Relaxed surfaces of LiTi2Te4 (P-3m1)

Miller indices refer to the conventional cell with roughly a = 3.9 Å, c = 13.9 Å. A slab's termination, or an adsorbate's site, needn't be the most stable one. Unless it was free, the lattice is the bulk crystal's, which may come from another functional.

A (0001) slab (1 Li, 4 Te and 2 Ti atoms, net moment 1.1 μB), relaxed in r2SCAN+rVV10:
7
Lattice="3.8735 0 0 -1.9367 3.3545 0 0 0 25.036" pbc="T T F"
Te 1.937 1.118 7.341
Ti 0 0 8.98
Te 0 2.236 10.684
Li 0 0 12.518
Te 1.937 1.118 14.352
Ti 0 0 16.056
Te 0 2.236 17.695
